Relaxed structures: P63/mmc Pt2Si3(0001) on Im-3m Mo(111)

4 cells of Pt2Si3(0001) on 3 of Mo(111), with [2-1-10] along [1-21]; the film is strained by −1.2% and −1.2% in the plane and +1.0% along its normal. The learned potential PET-MAD placed the film on the substrate, for up to three pairs of terminations. DFT then relaxed up to 6 Å on each side of the interface, with the rest of the substrate held and the rest of the film rigid, and the same atoms of each slab alone.

The interface (39 Mo, 16 Pt and 24 Si atoms), relaxed in r2SCAN+rVV10:
79
Lattice="0 7.713 0 -6.6797 -3.8565 0 0 0 35.84" pbc="T T F"
Mo -4.448 -0.006 6.782
Mo -6.674 3.851 6.782
Mo -2.221 3.851 6.782
Mo -6.676 1.283 7.501
Mo -2.222 1.283 7.501
Mo -4.449 5.139 7.501
Mo -6.676 -1.289 8.226
Mo -4.45 2.567 8.226
Mo -2.223 6.424 8.226
Mo -4.45 -0.003 9.22
Mo -6.677 3.853 9.22
Mo -2.224 3.853 9.22
Mo -6.678 1.284 10.116
Mo -2.224 1.284 10.116
Mo -4.451 5.141 10.116
Mo -6.678 -1.287 11.008
Mo -4.452 2.57 11.008
Mo -2.225 6.426 11.008
Mo -4.453 0 11.963
Mo 0 0 11.963
Mo -2.227 3.857 11.963
Mo -6.676 1.29 12.861
Mo -2.239 1.288 12.863
Mo -4.456 5.13 12.862
Mo -2.232 -1.288 13.701
Mo -4.458 2.567 13.788
Mo -0.003 2.569 13.773
Mo -4.472 -0.018 14.675
Mo -0.012 0.014 14.675
Mo -2.211 3.846 14.674
Mo -6.663 1.284 15.507
Mo -2.246 1.3 15.509
Mo -4.467 5.113 15.502
Mo -2.232 6.418 16.36
Mo -4.456 2.566 16.551
Mo -0.013 2.566 16.605
Mo -4.388 -0.087 17.383
Mo -0.121 -0.039 17.384
Mo -2.211 3.95 17.389
Si -6.471 1.194 18.018
Si -2.259 1.496 18.039
Si -4.663 4.997 18.008
Si -2.27 6.397 18.796
Pt -0.07 2.518 19.541
Pt -3.412 0.544 19.967
Pt -3.333 4.466 19.958
Pt -0.1 6.436 19.972
Si -4.61 -1.36 20.73
Si -1.151 0.701 20.744
Si -1.087 4.386 20.73
Si -4.512 2.527 20.785
Si -0.051 2.539 22.204
Si -3.432 0.593 22.347
Si -3.361 4.445 22.34
Si -0.061 6.434 22.35
Pt -4.53 -1.357 23.207
Pt -1.189 0.655 23.212
Pt -1.125 4.46 23.208
Pt -4.513 2.544 23.25
Si -5.631 0.604 24.593
Si -2.291 2.532 24.593
Si -5.631 4.46 24.593
Si -2.291 6.389 24.593
Pt -4.519 -1.318 25.959
Pt -1.179 0.61 25.959
Pt -4.519 2.538 25.959
Pt -1.179 4.466 25.959
Si -3.407 0.609 26.747
Si -0.067 2.538 26.747
Si -3.407 4.466 26.747
Si -0.067 6.394 26.747
Si -4.522 -1.326 28.449
Si -1.183 0.602 28.449
Si -4.522 2.53 28.449
Si -1.183 4.459 28.449
Pt -3.409 0.602 29.087
Pt -0.069 2.53 29.087
Pt -3.409 4.458 29.087
Pt -0.069 6.387 29.087

The strained slab of P63/mmc Pt2Si3(0001) alone (16 Pt and 24 Si atoms), relaxed in r2SCAN+rVV10:
40
Lattice="0 7.713 0 -6.6797 -3.8565 0 0 0 24" pbc="T T F"
Si -5.725 0.521 7.015
Si -2.385 2.449 7.015
Si -5.725 4.378 7.015
Si -2.385 6.306 7.015
Pt -3.5 0.519 7.803
Pt -0.16 2.447 7.803
Pt -3.5 4.375 7.803
Pt -0.16 6.304 7.803
Si -4.612 -1.408 8.77
Si -1.272 0.52 8.77
Si -4.612 2.448 8.77
Si -1.272 4.377 8.77
Si -3.492 0.529 10.306
Si -0.152 2.457 10.306
Si -3.492 4.385 10.306
Si -0.152 6.314 10.306
Pt -4.603 -1.397 11.172
Pt -1.263 0.532 11.172
Pt -4.603 2.46 11.172
Pt -1.263 4.388 11.172
Si -5.723 0.527 12.542
Si -2.383 2.455 12.542
Si -5.723 4.384 12.542
Si -2.383 6.312 12.542
Pt -4.612 -1.395 13.909
Pt -1.272 0.533 13.909
Pt -4.612 2.461 13.909
Pt -1.272 4.39 13.909
Si -3.499 0.532 14.697
Si -0.159 2.461 14.697
Si -3.499 4.389 14.697
Si -0.159 6.317 14.697
Si -4.614 -1.403 16.398
Si -1.275 0.525 16.398
Si -4.614 2.454 16.398
Si -1.275 4.382 16.398
Pt -3.501 0.525 17.037
Pt -0.161 2.453 17.037
Pt -3.501 4.382 17.037
Pt -0.161 6.31 17.037

The interface (39 Mo, 16 Pt and 24 Si atoms), relaxed in r2SCAN+rVV10:
79
Lattice="0 7.713 0 -6.6797 -3.8565 0 0 0 35.84" pbc="T T F"
Mo -4.448 -0.006 6.832
Mo -6.674 3.851 6.832
Mo -2.221 3.851 6.832
Mo -6.676 1.283 7.552
Mo -2.222 1.283 7.552
Mo -4.449 5.139 7.552
Mo -6.676 -1.289 8.276
Mo -4.45 2.567 8.276
Mo -2.223 6.424 8.276
Mo -4.45 -0.003 9.271
Mo -6.677 3.853 9.271
Mo -2.224 3.853 9.271
Mo -6.678 1.284 10.167
Mo -2.224 1.284 10.167
Mo -4.451 5.141 10.167
Mo -6.678 -1.287 11.058
Mo -4.452 2.57 11.058
Mo -2.225 6.426 11.058
Mo -4.453 0 12.014
Mo 0 0 12.014
Mo -2.227 3.857 12.014
Mo -2.235 1.292 12.912
Mo -4.45 5.143 12.92
Mo -0.002 5.136 12.927
Mo -4.457 2.572 13.809
Mo 0 2.579 13.804
Mo -2.228 6.421 13.818
Mo -4.454 -0.006 14.733
Mo -2.229 3.87 14.75
Mo -0.007 7.707 14.683
Mo -2.245 1.302 15.52
Mo -6.673 1.278 15.588
Mo -4.453 5.135 15.559
Mo -6.676 -1.269 16.566
Mo -2.247 -1.296 16.645
Mo -4.421 2.543 16.604
Mo -0.028 0.005 17.256
Mo -4.429 -0.023 17.441
Mo -2.226 3.861 17.49
Si -2.019 1.245 17.992
Si -4.592 4.976 18.063
Si -0.07 5.32 18.137
Pt -0.08 3.253 19.298
Pt -3.651 2.159 19.367
Pt -3.012 -1.74 19.489
Pt -6.115 3.683 19.733
Si -4.58 0.005 19.906
Si -2.108 3.754 20.358
Si -1.525 -0.181 21.04
Si -4.98 -2.29 21.057
Si -4.969 1.94 21.33
Pt -5.843 -0.206 22.074
Pt -2.647 1.762 22.171
Pt -2.643 5.459 22.161
Pt -6.068 3.679 22.423
Si -3.682 -0.224 23.137
Si -0.449 1.857 23.133
Si -0.465 5.492 23.122
Si -3.763 3.649 23.185
Si -6.026 -0.183 24.672
Si -2.686 1.745 24.672
Si -6.026 3.673 24.672
Si -2.686 5.602 24.672
Pt -3.801 -0.184 25.574
Pt -0.461 1.744 25.574
Pt -3.801 3.673 25.574
Pt -0.461 5.601 25.574
Si -4.902 -2.095 27.018
Si -1.562 -0.167 27.018
Si -4.902 1.762 27.018
Si -1.562 3.69 27.018
Pt -3.783 -0.16 28.303
Pt -0.444 1.769 28.303
Pt -3.783 3.697 28.303
Pt -0.444 5.625 28.303
Si -6.011 -0.158 29.025
Si -2.671 1.771 29.025
Si -6.011 3.699 29.025
Si -2.671 5.627 29.025

The strained slab of P63/mmc Pt2Si3(0001) alone (16 Pt and 24 Si atoms), relaxed in r2SCAN+rVV10:
40
Lattice="0 7.713 0 -6.6797 -3.8565 0 0 0 24" pbc="T T F"
Si -3.865 -0.307 6.932
Si -0.525 1.621 6.932
Si -3.865 3.549 6.932
Si -0.525 5.478 6.932
Pt -6.093 -0.314 7.612
Pt -2.753 1.614 7.612
Pt -6.093 3.542 7.612
Pt -2.753 5.471 7.612
Si -4.94 -2.136 9.005
Si -1.6 -0.208 9.005
Si -4.94 1.72 9.005
Si -1.6 3.649 9.005
Pt -6.032 -0.109 10.336
Pt -2.692 1.819 10.336
Pt -6.032 3.747 10.336
Pt -2.692 5.676 10.336
Si -3.81 -0.127 11.241
Si -0.47 1.802 11.241
Si -3.809 3.73 11.242
Si -0.47 5.658 11.242
Si -6.056 -0.185 12.748
Si -2.716 1.743 12.748
Si -6.056 3.672 12.748
Si -2.716 5.6 12.748
Pt -3.831 -0.186 13.65
Pt -0.491 1.743 13.65
Pt -3.831 3.671 13.65
Pt -0.491 5.599 13.65
Si -4.931 -2.097 15.095
Si -1.591 -0.168 15.095
Si -4.931 1.76 15.095
Si -1.591 3.688 15.095
Pt -3.813 -0.161 16.38
Pt -0.473 1.767 16.38
Pt -3.813 3.695 16.38
Pt -0.473 5.623 16.38
Si -6.04 -0.159 17.101
Si -2.701 1.769 17.101
Si -6.04 3.697 17.101
Si -2.701 5.625 17.101

The interface (39 Mo, 16 Pt and 24 Si atoms), relaxed in r2SCAN+rVV10:
79
Lattice="0 7.713 0 -6.6797 -3.8565 0 0 0 35.84" pbc="T T F"
Mo -4.448 -0.006 6.854
Mo -6.674 3.851 6.854
Mo -2.221 3.851 6.854
Mo -6.676 1.283 7.574
Mo -2.222 1.283 7.574
Mo -4.449 5.139 7.574
Mo -6.676 -1.289 8.298
Mo -4.45 2.567 8.298
Mo -2.223 6.424 8.298
Mo -4.45 -0.003 9.293
Mo -6.677 3.853 9.293
Mo -2.224 3.853 9.293
Mo -6.678 1.284 10.189
Mo -2.224 1.284 10.189
Mo -4.451 5.141 10.189
Mo -6.678 -1.287 11.08
Mo -4.452 2.57 11.08
Mo -2.225 6.426 11.08
Mo -4.453 0 12.036
Mo 0 0 12.036
Mo -2.227 3.857 12.036
Mo -4.466 -2.578 12.935
Mo -6.668 1.279 12.936
Mo -2.228 1.299 12.936
Mo -2.228 -1.283 13.754
Mo -4.456 2.572 13.87
Mo -0.001 2.572 13.879
Mo -6.677 -3.855 14.744
Mo -4.457 0.004 14.737
Mo -2.23 3.852 14.733
Mo -4.488 -2.581 15.667
Mo -6.653 1.266 15.673
Mo -2.22 1.316 15.678
Mo -2.226 6.426 16.321
Mo -4.453 2.573 16.632
Mo -6.678 -1.29 16.661
Mo -4.319 -0.109 17.279
Mo -0.165 -0.062 17.298
Mo -2.19 4.024 17.261
Pt -6.268 1.169 18.64
Pt -4.746 4.849 18.612
Pt -2.369 1.733 18.663
Pt -2.239 6.374 18.984
Si -4.487 2.592 19.375
Si -4.469 -0.795 19.69
Si -0.755 0.384 19.705
Si -1.519 4.18 19.684
Si -5.254 4.669 21.013
Si -5.874 0.855 21.055
Si -2.289 2.177 21.087
Si -2.231 6.401 21.375
Pt -4.53 -0.965 22.046
Pt -4.487 2.602 21.957
Pt -1.357 4.243 22.045
Pt -0.785 0.52 22.054
Si -3.346 0.713 23.448
Si -0.035 2.545 23.382
Si -3.467 4.524 23.401
Si -0.025 6.323 23.445
Pt -4.522 -1.298 24.738
Pt -1.183 0.63 24.738
Pt -4.522 2.558 24.738
Pt -1.183 4.486 24.738
Si -5.636 -3.226 25.637
Si -2.296 -1.298 25.637
Si -5.636 0.631 25.637
Si -2.296 2.559 25.637
Si -4.528 -1.291 27.149
Si -1.188 0.637 27.149
Si -4.528 2.565 27.149
Si -1.188 4.493 27.149
Pt -5.64 -3.219 28.134
Pt -2.3 -1.29 28.134
Pt -5.64 0.638 28.134
Pt -2.3 2.566 28.134
Si -3.415 0.639 28.973
Si -0.075 2.567 28.973
Si -3.415 4.495 28.973
Si -0.075 6.423 28.973

The strained slab of P63/mmc Pt2Si3(0001) alone (16 Pt and 24 Si atoms), relaxed in r2SCAN+rVV10:
40
Lattice="0 7.713 0 -6.6797 -3.8565 0 0 0 24" pbc="T T F"
Pt -5.61 -3.16 6.938
Pt -2.272 -1.232 6.938
Pt -5.614 0.696 6.938
Pt -2.272 2.622 6.938
Si -4.499 -1.232 7.596
Si -1.157 0.695 7.596
Si -4.499 2.622 7.596
Si -1.161 4.551 7.596
Si -5.61 -3.157 9.282
Si -2.271 -1.228 9.282
Si -5.612 0.7 9.282
Si -2.271 2.627 9.282
Pt -4.498 -1.227 10.08
Pt -1.157 0.7 10.08
Pt -4.498 2.628 10.08
Pt -1.159 4.556 10.079
Si -3.385 0.683 11.453
Si -0.046 2.611 11.453
Si -3.386 4.539 11.453
Si -0.046 6.467 11.453
Pt -4.499 -1.262 12.808
Pt -1.159 0.666 12.808
Pt -4.499 2.594 12.808
Pt -1.159 4.523 12.808
Si -5.613 -3.189 13.708
Si -2.273 -1.261 13.708
Si -5.613 0.667 13.708
Si -2.273 2.595 13.708
Si -4.505 -1.255 15.22
Si -1.165 0.673 15.22
Si -4.505 2.602 15.22
Si -1.165 4.53 15.22
Pt -5.617 -3.182 16.205
Pt -2.277 -1.254 16.205
Pt -5.617 0.674 16.205
Pt -2.277 2.603 16.205
Si -3.392 0.675 17.044
Si -0.052 2.603 17.044
Si -3.392 4.532 17.044
Si -0.052 6.46 17.044
